Relaxed surfaces of Pt3Mg2Bi (P4/nmm)

Miller indices refer to the conventional cell with roughly a = 4.2 Å, c = 11.5 Å. A slab's termination, or an adsorbate's site, needn't be the most stable one. Unless it was free, the lattice is the bulk crystal's, which may come from another functional.

A (001) slab (2 Bi, 4 Mg and 6 Pt atoms), relaxed in RPBE:
12
Lattice="4.1009 0 0 0 4.1009 0 0 0 25.7323" pbc="T T F"
Bi 1.025 1.025 7.175
Pt 3.076 1.025 9.083
Pt 1.025 3.076 9.083
Mg 3.076 3.076 10.946
Mg 1.025 1.025 11.025
Pt 3.076 1.025 12.866
Pt 1.025 3.076 12.866
Mg 3.076 3.076 14.707
Mg 1.025 1.025 14.787
Pt 3.076 1.025 16.649
Pt 1.025 3.076 16.649
Bi 3.076 3.076 18.557

A (001) slab with H added as an adsorbate (4 Bi, 1 H, 8 Mg and 12 Pt atoms), relaxed in RPBE with the first 18 atoms held:
25
Lattice="4.1009 4.1009 0 -4.1009 4.1009 0 0 0 25.7323" pbc="T T F"
Bi 1.025 1.025 5.925
Bi 1.025 5.126 5.925
Pt -1.025 1.025 7.833
Pt -3.076 3.076 7.833
Pt 1.025 3.076 7.833
Pt -1.025 5.126 7.833
Mg -1.025 3.076 9.696
Mg 3.076 3.076 9.696
Mg 1.025 1.025 9.775
Mg 1.025 5.126 9.775
Pt -1.025 1.025 11.616
Pt -3.076 3.076 11.616
Pt 1.025 3.076 11.616
Pt -1.025 5.126 11.616
Mg 1.025 1.025 13.537
Mg -1.025 3.076 13.457
Mg 3.076 3.076 13.457
Mg 1.025 5.126 13.537
Pt -0.999 5.128 15.39
Pt 1.024 7.151 15.39
Pt 1.044 3.113 15.503
Pt 3.039 5.107 15.503
H 0.621 1.429 15.817
Bi -1.133 3.184 17.408
Bi -0.937 7.089 17.418

A (001) slab with H added as an adsorbate (4 Bi, 1 H, 8 Mg and 12 Pt atoms), relaxed in RPBE with the first 18 atoms held:
25
Lattice="4.1009 4.1009 0 -4.1009 4.1009 0 0 0 25.7323" pbc="T T F"
Bi 1.025 1.025 5.925
Bi 1.025 5.126 5.925
Pt -1.025 1.025 7.833
Pt -3.076 3.076 7.833
Pt 1.025 3.076 7.833
Pt -1.025 5.126 7.833
Mg -1.025 3.076 9.696
Mg 3.076 3.076 9.696
Mg 1.025 1.025 9.775
Mg 1.025 5.126 9.775
Pt -1.025 1.025 11.616
Pt -3.076 3.076 11.616
Pt 1.025 3.076 11.616
Pt -1.025 5.126 11.616
Mg 1.025 1.025 13.537
Mg -1.025 3.076 13.457
Mg 3.076 3.076 13.457
Mg 1.025 5.126 13.537
Pt 1.025 7.131 15.395
Pt -1.009 1.024 15.454
Pt 1.025 3.144 15.518
Pt -1.042 5.125 15.454
H 1.025 1.427 15.736
Bi -1.125 3.086 17.421
Bi -0.926 7.187 17.421

A (001) slab with H added as an adsorbate (4 Bi, 1 H, 8 Mg and 12 Pt atoms), relaxed in RPBE with the first 18 atoms held:
25
Lattice="4.1009 4.1009 0 -4.1009 4.1009 0 0 0 25.7323" pbc="T T F"
Bi 1.025 1.025 5.925
Bi 1.025 5.126 5.925
Pt -1.025 1.025 7.833
Pt -3.076 3.076 7.833
Pt 1.025 3.076 7.833
Pt -1.025 5.126 7.833
Mg -1.025 3.076 9.696
Mg 3.076 3.076 9.696
Mg 1.025 1.025 9.775
Mg 1.025 5.126 9.775
Pt -1.025 1.025 11.616
Pt -3.076 3.076 11.616
Pt 1.025 3.076 11.616
Pt -1.025 5.126 11.616
Mg 1.025 1.025 13.537
Mg -1.025 3.076 13.457
Mg 3.076 3.076 13.457
Mg 1.025 5.126 13.537
Pt 1.025 3.078 15.462
Pt -1.023 5.126 15.462
Pt 3.073 5.126 15.462
Pt 1.025 7.174 15.462
H 1.025 1.025 15.68
Bi -1.025 3.076 17.429
Bi 3.076 3.076 17.429
